Relaxed point defects in TmCuO2 (P63/mmc)

Each is one defect in a periodic cell, named by the atoms that it adds and removes. Nearby atoms may have rearranged, and its site needn't be the most stable one. Unless it was free, the lattice is the bulk crystal's, which may come from another functional.

One O vacancy (Cu18O35Tm18, charge +2), loosely relaxed in r2SCAN:
71
Lattice="10.3313 0 0 5.1656 8.9472 0 0 0 11.3294" pbc="T T T"
Tm 3.43 0.012 0.012
Tm 6.87 0.013 0.039
Tm 6.878 5.97 0.042
Tm 10.314 5.977 0.038
Tm 5.158 2.993 0.051
Tm 13.751 5.982 0.116
O 3.378 2.046 0.988
O 6.921 2.043 0.983
O 8.578 4.916 0.982
O 12.035 4.903 1.013
O 5.164 4.977 1.047
O 6.812 7.978 0.986
O 10.306 7.969 1.048
O 13.823 8.007 1.022
Cu 3.349 2.01 2.798
Cu 6.847 2.002 2.799
Cu 12.036 4.917 2.837
Cu 8.572 4.994 2.799
Cu 6.838 8.005 2.795
Cu 13.814 8.012 2.847
Cu 5.176 4.977 2.855
Cu 10.318 7.963 2.872
Cu 1.007 1.366 3.113
O 3.416 1.978 4.612
O 6.866 1.96 4.612
O 10.358 1.97 4.575
O 8.619 4.998 4.612
O 12.024 4.965 4.65
O 6.881 7.977 4.609
O 5.165 4.972 4.65
O 10.32 7.958 4.685
O 13.764 7.982 4.659
Tm 5.167 2.982 5.644
Tm 8.62 2.974 5.559
Tm 6.889 5.962 5.649
Tm 13.762 5.971 5.632
Tm 3.441 0.002 5.709
Tm 6.878 0.002 5.709
Tm 10.311 0.002 5.718
Tm 12.041 2.999 5.708
Tm 10.324 5.97 5.704
O 6.912 3.962 6.633
O 1.712 1.001 6.72
O 5.15 1.019 6.711
O 8.609 1.038 6.707
O 3.452 3.98 6.656
O 10.295 3.955 6.703
O 5.166 6.95 6.658
O 8.583 6.96 6.712
O 12.063 6.951 6.721
Cu 6.844 3.999 8.44
Cu 1.64 1.042 8.533
Cu 5.139 1.027 8.532
Cu 8.656 1.068 8.526
Cu 10.289 3.899 8.523
Cu 3.507 4.02 8.457
Cu 5.152 6.897 8.458
Cu 12.073 6.944 8.543
Cu 8.572 6.968 8.532
O 6.788 4.033 10.258
O 3.51 4.051 10.279
O 5.133 6.874 10.28
O 1.639 1.043 10.369
O 5.145 1.014 10.355
O 8.647 1.037 10.363
O 10.314 3.924 10.36
O 8.587 6.973 10.355
O 12.055 6.961 10.373
Tm 1.849 3.089 11.103
Tm 8.441 3.081 11.108
Tm 5.139 8.789 11.114

One O vacancy (Cu18O35Tm18, charge +1, atomic moments summing to 0.6 μB), loosely relaxed in r2SCAN:
71
Lattice="10.3313 0 0 5.1656 8.9472 0 0 0 11.3294" pbc="T T T"
Tm 5.169 2.972 0.006
Tm 3.445 5.963 0.022
Tm 6.897 5.965 0.009
Tm 10.345 5.96 0.032
Tm 12.063 8.937 0.033
O 3.469 1.982 0.999
O 6.906 2.008 0.993
O 8.6 4.942 0.993
O 5.177 4.963 0.991
O 12.075 4.959 1.035
O 6.901 7.933 0.996
O 13.797 7.94 1.031
O 10.333 7.951 1.046
Cu 10.841 1.694 2.781
Cu 3.207 1.955 2.807
Cu 6.901 1.982 2.809
Cu 5.153 4.976 2.803
Cu 8.619 4.96 2.809
Cu 6.798 8.178 2.804
Cu 12.033 4.901 2.855
Cu 10.333 7.957 2.871
Cu 13.822 8.014 2.851
O 3.392 1.984 4.626
O 6.879 1.974 4.622
O 10.336 1.988 4.594
O 5.139 4.986 4.611
O 8.617 4.985 4.622
O 6.866 8.001 4.623
O 12.019 4.972 4.669
O 10.315 7.964 4.685
O 13.756 7.983 4.665
Tm 5.15 2.989 5.619
Tm 8.609 2.983 5.617
Tm 6.875 5.977 5.619
Tm 3.422 0.015 5.696
Tm 6.874 0.016 5.705
Tm 10.315 0.025 5.682
Tm 12.026 2.987 5.687
Tm 10.312 5.972 5.703
Tm 13.756 5.977 5.656
O 6.876 3.986 6.631
O 1.7 1.007 6.727
O 5.145 1.029 6.692
O 8.605 1.027 6.725
O 3.445 3.984 6.661
O 10.301 3.968 6.722
O 5.162 6.96 6.658
O 8.571 6.964 6.691
O 12.048 6.964 6.715
Cu 6.894 3.971 8.443
Cu 1.641 1.041 8.545
Cu 5.166 1.011 8.507
Cu 8.693 1.042 8.549
Cu 10.333 3.879 8.546
Cu 3.442 3.971 8.471
Cu 8.594 6.949 8.506
Cu 5.17 6.964 8.467
Cu 12.055 6.956 8.531
O 5.188 0.987 10.325
O 3.455 3.977 10.296
O 6.877 3.979 10.269
O 5.169 6.944 10.292
O 8.627 6.942 10.325
O 12.06 6.954 10.349
O 1.666 1.028 10.379
O 8.685 1.015 10.388
O 10.352 3.898 10.387
Tm 8.516 3.036 11.222
Tm 1.826 3.026 11.292
Tm 5.18 8.833 11.285
Tm 8.626 8.937 11.316

One Tm vacancy (Cu18O36Tm17, charge -3), relaxed in r2SCAN:
71
Lattice="10.3313 0 0 5.1656 8.9472 0 0 0 11.3294" pbc="T T T"
O 8.616 4.977 0.985
O 12.044 4.978 0.986
O 10.33 7.944 0.985
O 3.456 1.997 1.07
O 6.873 1.997 1.07
O 10.332 2.307 1.122
O 5.164 4.957 1.069
O 7.159 7.798 1.121
O 13.508 7.801 1.119
Cu 8.61 4.978 2.791
Cu 12.054 4.982 2.792
Cu 10.333 7.952 2.792
Cu 3.487 2.014 2.871
Cu 6.844 2.015 2.871
Cu 10.334 2.181 2.882
Cu 5.165 4.921 2.871
Cu 7.054 7.861 2.881
Cu 13.61 7.858 2.879
O 8.586 4.959 4.62
O 12.074 4.96 4.62
O 10.33 7.98 4.62
O 3.474 2.007 4.691
O 6.854 2.008 4.691
O 10.329 1.991 4.686
O 5.164 4.935 4.692
O 6.888 7.954 4.686
O 13.771 7.952 4.686
Tm 10.33 5.966 5.567
Tm 3.446 0.002 5.662
Tm 6.883 0.002 5.66
Tm 10.33 0.002 5.659
Tm 8.606 2.986 5.661
Tm 12.054 2.987 5.659
Tm 6.888 5.963 5.66
Tm 13.773 5.963 5.662
Tm 5.164 2.984 5.759
O 1.722 0.998 6.635
O 8.608 0.996 6.634
O 10.331 4.013 6.631
O 8.639 6.942 6.632
O 12.022 6.943 6.632
O 5.165 6.96 6.633
O 5.165 0.969 6.704
O 3.419 3.991 6.704
O 6.91 3.992 6.704
Cu 1.882 1.092 8.441
Cu 8.445 1.087 8.439
Cu 5.161 6.774 8.438
Cu 5.163 0.998 8.532
Cu 3.439 3.973 8.532
Cu 6.886 3.976 8.533
Cu 10.331 4.028 8.453
Cu 8.654 6.933 8.453
Cu 12.008 6.934 8.453
O 1.988 1.151 10.201
O 8.335 1.153 10.198
O 5.164 6.644 10.197
O 5.165 1.007 10.338
O 3.453 3.973 10.338
O 6.878 3.973 10.338
O 10.331 3.995 10.253
O 8.624 6.953 10.253
O 12.038 6.953 10.253
Tm 3.38 0.002 11.325
Tm 6.95 0 11.325
Tm 1.691 2.93 11.326
Tm 8.641 2.929 11.325
Tm 5.166 2.984 11.326
Tm 6.855 6.022 11.324
Tm 10.33 5.966 11.327
Tm 13.804 6.022 11.325

One Tm vacancy (Cu18O36Tm17, charge -2, atomic moments summing to 1 μB), relaxed in r2SCAN:
71
Lattice="10.3313 0 0 5.1656 8.9472 0 0 0 11.3294" pbc="T T T"
Tm 5.167 2.986 0.003
O 8.615 4.977 0.987
O 12.044 4.977 0.987
O 10.329 7.945 0.988
O 3.456 1.995 1.068
O 6.876 1.994 1.068
O 10.333 2.3 1.124
O 5.165 4.961 1.069
O 7.151 7.806 1.122
O 13.517 7.806 1.12
Cu 8.604 4.973 2.792
Cu 12.053 4.975 2.792
Cu 10.329 7.951 2.792
Cu 3.488 2.015 2.869
Cu 6.844 2.014 2.869
Cu 10.334 2.165 2.876
Cu 5.167 4.922 2.869
Cu 7.042 7.873 2.874
Cu 13.619 7.862 2.874
O 8.587 4.96 4.619
O 12.073 4.962 4.618
O 10.328 7.979 4.617
O 3.471 2.004 4.688
O 6.859 2.004 4.688
O 10.33 1.988 4.679
O 5.164 4.94 4.689
O 6.887 7.955 4.677
O 13.772 7.952 4.677
Tm 10.33 5.966 5.576
Tm 3.448 0.003 5.662
Tm 6.881 0.001 5.66
Tm 10.33 0.002 5.659
Tm 1.725 2.989 5.656
Tm 5.166 2.984 5.748
Tm 8.605 2.989 5.659
Tm 6.889 5.961 5.662
Tm 13.771 5.961 5.665
O 1.72 0.998 6.642
O 8.609 0.995 6.643
O 10.332 4.009 6.634
O 8.636 6.946 6.635
O 12.025 6.946 6.634
O 5.165 6.964 6.642
O 5.166 0.971 6.707
O 3.421 3.989 6.705
O 6.909 3.991 6.705
Cu 1.868 1.087 8.446
Cu 8.457 1.076 8.446
Cu 5.16 6.796 8.446
Cu 5.165 0.999 8.532
Cu 3.441 3.978 8.532
Cu 6.891 3.979 8.532
Cu 10.329 4.027 8.454
Cu 8.654 6.934 8.454
Cu 12.007 6.933 8.454
O 1.979 1.145 10.2
O 8.345 1.144 10.198
O 5.163 6.654 10.197
O 5.166 1.006 10.335
O 3.453 3.973 10.336
O 6.88 3.973 10.337
O 10.332 3.989 10.254
O 8.621 6.955 10.254
O 12.039 6.954 10.255
Tm 3.387 0.004 11.323
Tm 1.696 2.934 11.326
Tm 8.637 2.935 11.327
Tm 6.86 6.016 11.324
Tm 10.329 5.964 11.32
Tm 13.799 6.015 11.324
Tm 12.108 8.946 11.326

One interstitial O atom (Cu18O37Tm18, charge -2), relaxed in r2SCAN:
73
Lattice="10.3313 0 0 5.1656 8.9472 0 0 0 11.3294" pbc="T T T"
Tm 5.168 2.982 0.116
Tm 10.334 5.965 0.147
Tm 0.002 0 0.556
O 3.405 1.965 1.003
O 6.93 1.964 1.001
O 10.332 2.168 0.97
O 8.56 4.941 0.986
O 12.106 4.942 0.989
O 5.168 5.018 0.999
O 7.045 7.862 0.97
O 13.62 7.862 0.968
O 10.334 8.011 0.988
Cu 3.384 1.954 2.823
Cu 6.952 1.958 2.821
Cu 10.326 2.19 2.817
Cu 8.554 4.938 2.814
Cu 5.171 5.041 2.82
Cu 12.112 4.954 2.816
Cu 7.059 7.847 2.816
Cu 13.593 7.844 2.814
Cu 10.344 8.01 2.815
O 5.164 8.945 2.825
O 3.404 1.965 4.646
O 6.929 1.965 4.646
O 8.561 4.942 4.645
O 12.104 4.943 4.646
O 5.166 5.017 4.645
O 10.332 8.01 4.646
O 10.332 2.174 4.668
O 7.049 7.861 4.667
O 13.615 7.859 4.664
Tm 0 -0.001 5.085
Tm 5.167 2.983 5.543
Tm 10.334 5.966 5.503
Tm 8.625 2.976 5.742
Tm 12.041 2.977 5.741
Tm 6.89 5.981 5.741
Tm 13.775 5.981 5.742
Tm 8.598 8.939 5.741
Tm 12.068 8.938 5.741
O 1.65 0.952 6.638
O 8.686 0.951 6.636
O 5.167 7.046 6.637
O 5.168 1.054 6.682
O 3.498 3.947 6.683
O 6.836 3.947 6.682
O 10.333 4.06 6.688
O 8.683 6.918 6.687
O 11.984 6.919 6.688
Cu 1.561 0.901 8.479
Cu 8.775 0.899 8.477
Cu 5.167 1.084 8.488
Cu 3.523 3.929 8.489
Cu 6.806 3.928 8.487
Cu 10.336 4.1 8.488
Cu 8.721 6.899 8.487
Cu 11.944 6.896 8.487
Cu 5.167 7.149 8.478
O 8.687 0.95 10.321
O 1.65 0.952 10.323
O 5.167 1.057 10.296
O 3.5 3.944 10.297
O 6.834 3.945 10.295
O 10.335 4.057 10.291
O 8.682 6.92 10.29
O 11.986 6.919 10.29
O 5.168 7.048 10.322
Tm 8.624 2.969 11.234
Tm 12.043 2.968 11.238
Tm 6.884 5.982 11.233
Tm 13.783 5.981 11.233
Tm 8.593 8.944 11.237
Tm 12.073 8.944 11.233

One interstitial Tm atom (Cu18O36Tm19, charge +3), loosely relaxed in r2SCAN:
73
Lattice="10.3313 0 0 5.1656 8.9472 0 0 0 11.3294" pbc="T T T"
O 6.895 2 0.991
O 5.175 4.963 0.993
O 8.605 4.958 0.989
O 12.053 4.956 0.979
O 10.319 7.96 0.98
O 13.787 7.957 0.979
O 3.255 1.871 1.225
O 10.512 1.883 1.2
O 6.891 8.173 1.22
Tm 1.743 0.984 2.805
Cu 6.885 2.082 2.793
Cu 4.267 2.359 2.815
Cu 9.592 2.385 2.807
Cu 5.253 4.922 2.794
Cu 8.533 4.929 2.793
Cu 12.035 4.988 2.793
Cu 6.885 7.052 2.814
Cu 13.759 7.948 2.795
Cu 10.329 7.958 2.796
O 3.246 1.875 4.397
O 10.486 1.898 4.437
O 6.883 8.179 4.401
O 6.885 2.003 4.599
O 5.174 4.964 4.601
O 8.597 4.968 4.6
O 12.047 4.961 4.612
O 10.313 7.964 4.614
O 13.78 7.961 4.613
Tm 8.607 2.988 5.646
Tm 10.339 5.976 5.631
Tm 13.761 5.973 5.629
Tm 12.049 8.938 5.633
Tm 5.181 2.994 5.66
Tm 12.05 3.008 5.71
Tm 6.887 5.945 5.659
Tm 8.622 8.94 5.71
Tm 15.475 8.938 5.708
O 5.151 1.027 6.633
O 8.614 1.024 6.633
O 3.462 3.956 6.632
O 6.889 3.977 6.632
O 10.312 3.961 6.633
O 5.194 6.955 6.632
O 8.575 6.959 6.633
O 12.052 6.963 6.644
O 1.718 0.998 6.655
Cu 1.724 0.993 8.47
Cu 5.134 1.047 8.46
Cu 8.63 1.039 8.457
Cu 3.475 3.927 8.46
Cu 10.308 3.936 8.458
Cu 6.884 3.981 8.461
Cu 5.225 6.956 8.459
Cu 8.547 6.964 8.46
Cu 12.054 6.963 8.46
O 1.724 0.993 10.287
O 5.154 1.024 10.292
O 8.624 1.019 10.288
O 3.466 3.948 10.291
O 6.887 3.977 10.294
O 10.32 3.953 10.287
O 5.202 6.954 10.29
O 8.578 6.956 10.291
O 12.056 6.959 10.28
Tm 12.056 3.002 11.229
Tm 8.628 8.936 11.227
Tm 15.482 8.935 11.231
Tm 5.178 2.988 11.282
Tm 8.603 2.988 11.269
Tm 6.89 5.95 11.285
Tm 10.343 5.971 11.298
Tm 13.768 5.969 11.297
Tm 12.055 8.935 11.298

One interstitial Tm atom (Cu18O36Tm19, charge +2, atomic moments summing to 0.7 μB), loosely relaxed in r2SCAN:
73
Lattice="10.3313 0 0 5.1656 8.9472 0 0 0 11.3294" pbc="T T T"
Tm 6.885 5.953 0.088
O 6.863 1.984 0.985
O 5.123 4.922 0.98
O 8.646 4.944 0.974
O 12.039 4.973 0.968
O 10.314 7.935 0.969
O 13.788 7.949 0.976
O 3.278 1.898 1.207
O 10.53 1.879 1.236
O 6.882 8.252 1.249
Tm 1.704 0.99 2.819
Cu 6.874 2.103 2.797
Cu 4.178 2.511 2.816
Cu 9.656 2.704 2.813
Cu 5.298 4.918 2.799
Cu 8.505 4.924 2.793
Cu 12.01 4.979 2.789
Cu 6.977 6.989 2.811
Cu 10.325 7.903 2.788
Cu 13.761 7.917 2.791
O 3.279 1.895 4.424
O 10.531 1.876 4.392
O 6.882 8.247 4.377
O 6.864 1.986 4.612
O 5.127 4.922 4.62
O 8.644 4.943 4.617
O 12.041 4.97 4.616
O 10.313 7.934 4.612
O 13.791 7.948 4.611
Tm 6.886 5.949 5.52
Tm 8.598 2.981 5.613
Tm 3.442 5.963 5.638
Tm 12.051 8.929 5.609
Tm 5.184 2.989 5.687
Tm 12.054 3 5.685
Tm 10.329 5.961 5.671
Tm 5.16 8.935 5.703
Tm 8.616 8.933 5.692
O 5.153 0.999 6.632
O 8.619 1.014 6.624
O 3.448 3.948 6.64
O 10.314 3.924 6.636
O 6.904 3.994 6.621
O 5.227 6.945 6.627
O 8.537 6.949 6.625
O 12.059 6.962 6.644
O 1.726 1.001 6.657
Cu 1.728 1.007 8.469
Cu 5.123 1.014 8.454
Cu 8.637 1.031 8.455
Cu 3.443 3.919 8.458
Cu 10.311 3.875 8.459
Cu 6.916 4.011 8.462
Cu 5.282 6.943 8.466
Cu 8.473 6.952 8.46
Cu 12.063 6.972 8.455
O 1.724 1.004 10.283
O 5.147 1 10.283
O 8.622 1.015 10.29
O 3.444 3.945 10.282
O 10.315 3.919 10.287
O 6.902 3.994 10.309
O 5.229 6.952 10.307
O 8.531 6.956 10.299
O 12.057 6.964 10.269
Tm 5.178 2.985 11.25
Tm 15.491 8.942 11.243
Tm 8.602 2.975 11.322
Tm 12.053 2.997 11.26
Tm 10.329 5.962 11.25
Tm 13.771 5.965 11.287
Tm 8.613 8.939 11.251
Tm 12.051 8.932 11.311

One interstitial Cu atom (Cu19O36Tm18, charge +1), loosely relaxed in r2SCAN:
73
Lattice="10.3313 0 0 5.1656 8.9472 0 0 0 11.3294" pbc="T T T"
Tm 6.89 0.005 0.011
Tm 5.181 2.988 0.038
Tm 8.6 2.986 0.04
Tm 6.888 5.948 0.04
Tm 3.45 5.96 0.01
Tm 10.328 5.958 0.011
O 3.405 1.963 1.038
O 10.375 1.958 1.041
O 12.055 4.933 0.968
O 6.885 8.001 1.037
O 10.301 7.968 0.967
O 13.807 7.968 0.967
O 6.89 1.983 1.065
O 5.163 4.97 1.064
O 8.614 4.97 1.064
Cu 1.71 1.004 2.008
Cu 12.052 4.962 2.784
Cu 10.323 7.954 2.783
Cu 13.785 7.959 2.783
Cu 6.904 2.019 2.885
Cu 3.623 2.08 2.865
Cu 10.143 2.086 2.87
Cu 8.593 4.946 2.884
Cu 5.195 4.955 2.883
Cu 6.885 7.752 2.864
O 12.052 4.97 4.6
O 10.331 7.949 4.599
O 13.773 7.95 4.599
O 3.49 2.009 4.663
O 6.89 2.007 4.696
O 10.283 2.012 4.668
O 5.184 4.956 4.694
O 8.593 4.955 4.695
O 6.888 7.898 4.664
Tm 12.054 2.993 5.638
Tm 10.342 5.97 5.645
Tm 13.764 5.969 5.642
Tm 8.622 8.936 5.643
Tm 12.052 8.931 5.643
Tm 15.485 8.937 5.64
Tm 5.173 2.983 5.737
Tm 8.604 2.983 5.743
Tm 6.888 5.954 5.735
O 1.723 0.992 6.628
O 5.167 0.963 6.681
O 8.609 0.96 6.681
O 3.419 3.99 6.678
O 6.887 3.976 6.747
O 10.36 3.99 6.681
O 5.141 6.97 6.677
O 8.635 6.97 6.681
O 12.055 6.957 6.678
Cu 1.722 0.992 8.441
Cu 5.179 0.992 8.491
Cu 8.596 0.99 8.49
Cu 3.451 3.986 8.487
Cu 10.327 3.986 8.491
Cu 5.159 6.944 8.486
Cu 8.615 6.946 8.491
Cu 12.054 6.957 8.499
Cu 6.89 3.975 8.554
O 1.723 0.993 10.26
O 5.187 1.026 10.308
O 8.589 1.027 10.306
O 3.485 3.976 10.305
O 10.294 3.975 10.307
O 5.186 6.921 10.304
O 8.592 6.924 10.308
O 12.054 6.958 10.321
O 6.892 3.975 10.37
Tm 12.055 3.017 11.183
Tm 8.639 8.929 11.187
Tm 15.466 8.927 11.18

O in place of one Tm atom (Cu18O37Tm17, charge -1, atomic moments summing to 2 μB), loosely relaxed in r2SCAN:
72
Lattice="10.3313 0 0 5.1656 8.9472 0 0 0 11.3294" pbc="T T T"
Tm 5.191 2.997 0.022
Tm 8.656 2.959 0.019
Tm 6.893 6.015 0.015
Tm 10.357 5.978 0.005
O 14.147 8.168 0.5
O 8.638 4.986 0.994
O 12.071 4.954 0.981
O 10.325 7.975 0.981
O 3.47 2.003 1.057
O 6.899 1.974 1.066
O 10.362 2.288 1.115
O 5.161 4.989 1.064
O 7.163 7.829 1.114
O 13.061 7.54 1.35
Cu 8.654 4.998 2.789
Cu 12.099 4.986 2.788
Cu 10.358 7.988 2.788
Cu 3.5 2.021 2.859
Cu 6.859 1.997 2.863
Cu 10.389 2.169 2.861
Cu 5.17 4.95 2.862
Cu 7.076 7.909 2.86
Cu 13.445 7.76 3.057
O 8.641 4.99 4.606
O 12.123 4.989 4.617
O 10.378 8.005 4.617
O 3.504 2.022 4.675
O 6.904 2.017 4.676
O 10.385 2.009 4.659
O 5.199 4.972 4.677
O 6.931 7.99 4.659
O 13.836 7.988 4.767
Tm 8.652 3.02 5.624
Tm 6.941 5.984 5.624
Tm 10.375 5.99 5.578
Tm 0.062 0.038 5.669
Tm 3.495 0.025 5.652
Tm 6.916 0.03 5.688
Tm 1.769 3.016 5.651
Tm 5.207 3.007 5.703
Tm 3.484 5.976 5.692
O 1.779 1.029 6.643
O 8.663 1.046 6.616
O 10.367 4.025 6.63
O 5.237 6.984 6.616
O 8.671 6.968 6.63
O 12.059 6.964 6.637
O 5.2 1.011 6.697
O 3.476 3.997 6.698
O 6.952 4.015 6.694
Cu 1.897 1.097 8.445
Cu 8.414 1.23 8.38
Cu 5.267 6.696 8.382
Cu 12.009 6.933 8.447
Cu 5.201 1.042 8.515
Cu 3.498 3.973 8.516
Cu 6.934 3.994 8.53
Cu 10.333 4.037 8.453
Cu 8.669 6.926 8.452
O 8.278 1.273 10.106
O 5.244 6.535 10.105
O 1.964 1.133 10.193
O 12.033 6.946 10.238
O 5.186 1.03 10.314
O 3.486 3.976 10.314
O 6.907 3.986 10.339
O 10.34 4.001 10.254
O 8.639 6.953 10.252
Tm 3.408 0.014 11.302
Tm 6.945 0.016 11.254
Tm 1.716 2.943 11.303
Tm 3.488 6.008 11.254

O in place of one Tm atom (Cu18O37Tm17, charge -3), loosely relaxed in r2SCAN:
72
Lattice="10.3313 0 0 5.1656 8.9472 0 0 0 11.3294" pbc="T T T"
Tm 3.388 0.013 0.005
Tm 6.941 0.011 0.003
Tm 1.687 2.92 0.027
Tm 8.644 2.921 0.026
Tm 6.868 6.027 0.067
Tm 13.789 6.026 0.078
O 8.625 4.986 0.994
O 12.032 4.985 1.004
O 10.331 7.943 0.983
O 3.469 2 1.086
O 6.86 2.002 1.083
O 5.166 4.934 1.087
O 10.331 2.288 1.158
O 7.292 7.779 1.21
O 13.371 7.785 1.212
Cu 8.642 5 2.794
Cu 12.016 4.998 2.804
Cu 10.335 7.983 2.797
Cu 3.491 2.017 2.886
Cu 6.834 2.021 2.884
Cu 10.325 2.199 2.915
Cu 5.165 4.918 2.88
Cu 7.126 7.89 2.948
Cu 13.51 7.892 2.954
O 8.601 4.991 4.62
O 12.046 4.99 4.628
O 10.323 8.027 4.635
O 3.464 2.049 4.713
O 10.323 2.048 4.717
O 6.847 2.05 4.711
O 5.154 4.958 4.693
O 6.884 8.03 4.724
O 13.756 8.026 4.731
Tm 6.893 6.007 5.602
Tm 10.323 6.013 5.592
Tm 13.75 6.006 5.612
Tm 3.441 0.046 5.691
Tm 6.871 0.047 5.694
Tm 10.321 0.068 5.673
Tm 8.597 3.033 5.689
Tm 12.047 3.032 5.692
Tm 5.158 3.032 5.781
O 10.321 4.059 6.649
O 5.16 7.012 6.552
O 8.62 6.974 6.641
O 12.023 6.976 6.643
O 1.714 1.045 6.661
O 5.155 1.022 6.72
O 8.601 1.047 6.662
O 3.411 4.054 6.711
O 6.904 4.058 6.711
Cu 5.152 6.512 8.251
Cu 5.156 1.042 8.542
Cu 1.864 1.115 8.467
Cu 8.453 1.118 8.467
Cu 3.402 4.008 8.544
Cu 6.918 4.012 8.545
Cu 10.327 4.035 8.465
Cu 8.643 6.932 8.461
Cu 12.015 6.932 8.461
O 5.153 6.056 9.957
O 1.971 1.146 10.227
O 8.351 1.151 10.226
O 5.164 1.011 10.341
O 10.333 3.986 10.266
O 8.6 6.947 10.259
O 12.065 6.944 10.26
O 3.41 3.962 10.353
O 6.919 3.963 10.354
O 5.165 7.35 10.765
Tm 5.165 2.997 11.308
Tm 10.33 5.973 11.323

O in place of one Tm atom (Cu18O37Tm17, charge -5), loosely relaxed in r2SCAN:
72
Lattice="10.3313 0 0 5.1656 8.9472 0 0 0 11.3294" pbc="T T T"
Tm 5.171 2.902 0.004
Tm 3.457 5.935 0.007
Tm 6.882 5.932 0.002
Tm 8.553 8.913 0.184
Tm 12.111 8.909 0.194
Tm 10.336 5.935 0.328
O 10.334 2.28 0.923
O 8.555 4.822 1.04
O 12.118 4.822 1.045
O 3.411 2.03 1.07
O 6.926 2.028 1.075
O 5.169 4.88 1.074
O 7.088 7.683 1.202
O 13.6 7.696 1.2
O 10.333 7.976 1.269
Cu 10.334 2.195 2.691
Cu 8.555 4.866 2.845
Cu 12.112 4.865 2.849
Cu 3.434 2.032 2.867
Cu 6.903 2.033 2.873
Cu 5.163 4.899 2.877
Cu 7.023 7.792 2.957
Cu 13.648 7.802 2.958
Cu 10.334 8.007 3.071
O 10.336 1.98 4.504
O 3.47 1.898 4.693
O 6.861 1.9 4.698
O 5.166 4.967 4.7
O 8.621 5.025 4.671
O 12.041 5.019 4.674
O 6.981 7.943 4.76
O 13.681 7.944 4.762
O 10.332 7.996 4.896
Tm 10.333 0.004 5.536
Tm 8.634 2.965 5.549
Tm 5.165 2.951 5.646
Tm 12.034 2.962 5.557
Tm 6.9 5.961 5.719
Tm 13.763 5.96 5.716
Tm 10.333 5.955 5.817
Tm 3.417 0.008 5.947
Tm 6.916 0.006 5.953
O 1.597 1.044 6.589
O 8.737 1.046 6.585
O 3.422 3.935 6.625
O 6.913 3.933 6.622
O 10.333 3.906 6.584
O 5.165 6.995 6.635
O 5.165 1.074 6.804
O 8.587 6.9 6.805
O 12.082 6.898 6.808
Cu 8.634 1.048 8.429
Cu 1.667 1.056 8.437
Cu 6.842 3.95 8.448
Cu 10.335 4.071 8.442
Cu 5.166 6.761 8.444
Cu 3.487 3.945 8.451
Cu 5.171 0.94 8.635
Cu 8.735 6.869 8.637
Cu 11.947 6.87 8.643
O 10.312 2.161 9.269
O 8.065 0.965 10.141
O 2.238 0.961 10.15
O 5.168 6.558 10.2
O 3.477 3.919 10.255
O 6.863 3.92 10.252
O 10.344 4.407 10.258
O 8.68 6.927 10.446
O 5.166 0.887 10.451
O 11.996 6.929 10.452
Tm 8.769 2.834 10.91
Tm 11.901 2.841 10.919

O in place of one Tm atom (Cu18O37Tm17, charge -2, atomic moments summing to 1 μB), loosely relaxed in r2SCAN:
72
Lattice="10.3313 0 0 5.1656 8.9472 0 0 0 11.3294" pbc="T T T"
Tm 5.192 2.998 0.01
Tm 8.661 2.955 0.009
Tm 6.891 6.022 0.007
Tm 10.358 5.98 0.015
O 14.139 8.164 0.514
O 8.638 4.986 0.993
O 12.073 4.952 0.98
O 10.325 7.979 0.98
O 3.473 2.004 1.06
O 6.899 1.977 1.065
O 10.36 2.293 1.112
O 5.162 4.986 1.064
O 7.167 7.826 1.111
O 13.042 7.53 1.356
Cu 8.654 4.997 2.79
Cu 12.1 4.979 2.788
Cu 10.357 7.991 2.788
Cu 3.503 2.023 2.862
Cu 6.858 2.004 2.863
Cu 10.388 2.17 2.863
Cu 5.172 4.941 2.862
Cu 7.07 7.911 2.862
Cu 13.433 7.755 3.062
O 8.64 4.989 4.608
O 12.127 4.99 4.619
O 10.381 8.009 4.619
O 3.51 2.026 4.679
O 6.9 2.018 4.679
O 10.385 2.011 4.664
O 5.197 4.968 4.679
O 6.933 7.989 4.663
O 13.832 7.986 4.769
Tm 3.493 0.026 5.65
Tm 1.769 3.014 5.647
Tm 8.652 3.017 5.628
Tm 6.938 5.985 5.627
Tm 10.375 5.991 5.567
Tm 0.063 0.038 5.668
Tm 6.917 0.034 5.696
Tm 5.21 3.009 5.718
Tm 3.488 5.976 5.702
O 1.779 1.03 6.637
O 8.667 1.043 6.607
O 10.369 4.03 6.625
O 5.238 6.988 6.607
O 8.674 6.967 6.625
O 12.055 6.962 6.635
O 5.197 1.009 6.697
O 3.472 3.995 6.699
O 6.955 4.016 6.692
Cu 1.902 1.099 8.439
Cu 8.43 1.208 8.376
Cu 10.334 4.043 8.449
Cu 5.26 6.702 8.377
Cu 8.67 6.927 8.449
Cu 12.008 6.934 8.447
Cu 5.192 1.044 8.517
Cu 3.497 3.969 8.519
Cu 6.93 3.994 8.53
O 8.272 1.277 10.106
O 5.243 6.523 10.106
O 1.977 1.141 10.191
O 12.032 6.947 10.238
O 5.185 1.029 10.317
O 3.483 3.975 10.319
O 6.905 3.985 10.342
O 10.344 4.008 10.251
O 8.645 6.954 10.25
Tm 3.403 0.012 11.304
Tm 6.955 0.021 11.251
Tm 1.712 2.94 11.306
Tm 3.496 6.014 11.251
